Relaxed crystal structures

Er2TeSe2 (Immm), relaxed in r2SCAN+rVV10:
{"group": "Immm", "cell": {"a": 4.171, "b": 5.575, "c": 13.145}, "sites": [["Er", "4i", 0, 0, 0.1665], ["Te", "2b", 0, 0.5, 0.5], ["Se", "4j", 0.5, 0, 0.3107]]}

Na2SnSe2 (P2/c), relaxed in r2SCAN:
{"group": "P2/c", "cell": {"a": 7.139, "b": 4.859, "c": 7.952, "beta": 90.71}, "sites": [["Na", "4g", 0.3498, 0.2259, 0.0784], ["Sn", "2e", 0, 0.6616, 0.25], ["Se", "4g", 0.2326, 0.283, 0.4188]]}

Li2CdSe2 (P42/nmc), relaxed in r2SCAN+rVV10:
{"group": "P4_2/nmc", "origin": 1, "cell": {"a": 4.262, "c": 12.171}, "sites": [["Li", "4c", 0, 0, 0.2643], ["Cd", "2a", 0, 0, 0], ["Se", "4d", 0, 0.5, 0.1327]]}

Li2ZnSe2 (P42/nmc), relaxed in r2SCAN+rVV10:
{"group": "P4_2/nmc", "origin": 1, "cell": {"a": 4.102, "c": 11.664}, "sites": [["Li", "4c", 0, 0, 0.2626], ["Zn", "2a", 0, 0, 0], ["Se", "4d", 0, 0.5, 0.1213]]}

Li2ZnSe2 (P-4m2), relaxed in r2SCAN+rVV10:
{"group": "P-4m2", "cell": {"a": 4.103, "c": 11.577}, "sites": [["Li", "2g", 0, 0.5, 0.1236], ["Li", "2g", 0, 0.5, 0.8625], ["Zn", "2g", 0, 0.5, 0.3832], ["Se", "1a", 0, 0, 0], ["Se", "1d", 0, 0, 0.5], ["Se", "2f", 0.5, 0.5, 0.2599]]}

Li2ZnSe2 (P-4m2), relaxed in r2SCAN+rVV10:
{"group": "P-4m2", "cell": {"a": 4.107, "c": 17.319}, "sites": [["Zn", "1a", 0, 0, 0], ["Zn", "2f", 0.5, 0.5, 0.1566], ["Se", "2g", 0, 0.5, 0.0786], ["Se", "2g", 0, 0.5, 0.7611], ["Se", "2g", 0, 0.5, 0.4127], ["Li", "2f", 0.5, 0.5, 0.3298], ["Li", "2e", 0, 0, 0.3211], ["Li", "1c", 0.5, 0.5, 0.5], ["Li", "1d", 0, 0, 0.5]]}

Li2ZnSe2 (Pmm2), relaxed in r2SCAN+rVV10:
{"group": "Pmm2", "cell": {"a": 4.078, "b": 20.549, "c": 5.848}, "sites": [["Se", "1a", 0, 0, 0], ["Zn", "1c", 0.5, 0, 0.2433], ["Se", "2h", 0.5, 0.0951, 0.5006], ["Zn", "2g", 0, 0.0944, 0.7415], ["Se", "2g", 0, 0.1899, -0.006], ["Zn", "2h", 0.5, 0.1873, 0.2347], ["Se", "2h", 0.5, 0.2929, 0.448], ["Li", "2g", 0, 0.2984, 0.2027], ["Li", "2g", 0, 0.2837, 0.7077], ["Se", "2g", 0, 0.396, -0.0601], ["Li", "2h", 0.5, 0.3968, 0.1939], ["Li", "2h", 0.5, 0.3963, 0.6895], ["Se", "1d", 0.5, 0.5, 0.4418], ["Li", "1b", 0, 0.5, 0.1877], ["Li", "1b", 0, 0.5, 0.696]]}

Li2CdSe2 (Pmn21), relaxed in r2SCAN+rVV10:
{"group": "Pmn2_1", "cell": {"a": 4.225, "b": 8.662, "c": 6.096}, "sites": [["Se", "2a", 0, 0.1388, 0], ["Cd", "2a", 0, 0.8888, 0.76], ["Se", "2a", 0, 0.6155, 0.9717], ["Li", "2a", 0, 0.3912, 0.2355], ["Li", "2a", 0, 0.362, 0.7241]]}

Li2ZnSe2 (Pmn21), relaxed in r2SCAN+rVV10:
{"group": "Pmn2_1", "cell": {"a": 4.064, "b": 8.246, "c": 5.966}, "sites": [["Se", "2a", 0, 0.116, 0], ["Zn", "2a", 0, 0.8886, 0.7366], ["Se", "2a", 0, 0.6255, 0.9448], ["Li", "2a", 0, 0.3879, 0.2043], ["Li", "2a", 0, 0.3451, 0.7055]]}

Li2ZnSe2 (Pmm2), relaxed in r2SCAN+rVV10:
{"group": "Pmm2", "cell": {"a": 4.105, "b": 4.112, "c": 28.862}, "sites": [["Zn", "1a", 0, 0, 0.049], ["Zn", "1d", 0.5, 0.5, 0.2508], ["Zn", "1a", 0, 0, 0.3448], ["Zn", "1d", 0.5, 0.5, 0.4391], ["Zn", "1a", 0, 0, 0.533], ["Se", "1b", 0, 0.5, -0.0002], ["Se", "1c", 0.5, 0, 0.0979], ["Se", "1b", 0, 0.5, 0.2017], ["Se", "1c", 0.5, 0, 0.2976], ["Se", "1b", 0, 0.5, 0.3919], ["Se", "1c", 0.5, 0, 0.4862], ["Se", "1b", 0, 0.5, 0.5824], ["Se", "1c", 0.5, 0, 0.6865], ["Se", "1b", 0, 0.5, 0.791], ["Se", "1c", 0.5, 0, 0.8956], ["Li", "1a", 0, 0, 0.1553], ["Li", "1d", 0.5, 0.5, 0.1443], ["Li", "1a", 0, 0, 0.6366], ["Li", "1d", 0.5, 0.5, 0.6319], ["Li", "1a", 0, 0, 0.7392], ["Li", "1d", 0.5, 0.5, 0.7382], ["Li", "1a", 0, 0, 0.8431], ["Li", "1d", 0.5, 0.5, 0.8435], ["Li", "1a", 0, 0, 0.9457], ["Li", "1d", 0.5, 0.5, 0.9503]]}

Li2ZnSe2 (Pmm2), relaxed in r2SCAN+rVV10:
{"group": "Pmm2", "cell": {"a": 4.109, "b": 4.114, "c": 34.59}, "sites": [["Zn", "1a", 0, 0, 0.0411], ["Zn", "1d", 0.5, 0.5, 0.2093], ["Zn", "1a", 0, 0, 0.2876], ["Zn", "1d", 0.5, 0.5, 0.3663], ["Zn", "1a", 0, 0, 0.4449], ["Zn", "1d", 0.5, 0.5, 0.5232], ["Se", "1b", 0, 0.5, 0.0001], ["Se", "1c", 0.5, 0, 0.0818], ["Se", "1b", 0, 0.5, 0.1684], ["Se", "1c", 0.5, 0, 0.2483], ["Se", "1b", 0, 0.5, 0.3269], ["Se", "1c", 0.5, 0, 0.4055], ["Se", "1b", 0, 0.5, 0.4842], ["Se", "1c", 0.5, 0, 0.5645], ["Se", "1b", 0, 0.5, 0.6515], ["Se", "1c", 0.5, 0, 0.7389], ["Se", "1b", 0, 0.5, 0.8261], ["Se", "1c", 0.5, 0, 0.9133], ["Li", "1a", 0, 0, 0.1296], ["Li", "1d", 0.5, 0.5, 0.1206], ["Li", "1a", 0, 0, 0.6058], ["Li", "1d", 0.5, 0.5, 0.6097], ["Li", "1a", 0, 0, 0.6949], ["Li", "1d", 0.5, 0.5, 0.6957], ["Li", "1a", 0, 0, 0.7826], ["Li", "1d", 0.5, 0.5, 0.7826], ["Li", "1a", 0, 0, 0.8694], ["Li", "1d", 0.5, 0.5, 0.87], ["Li", "1a", 0, 0, 0.9548], ["Li", "1d", 0.5, 0.5, 0.9591]]}
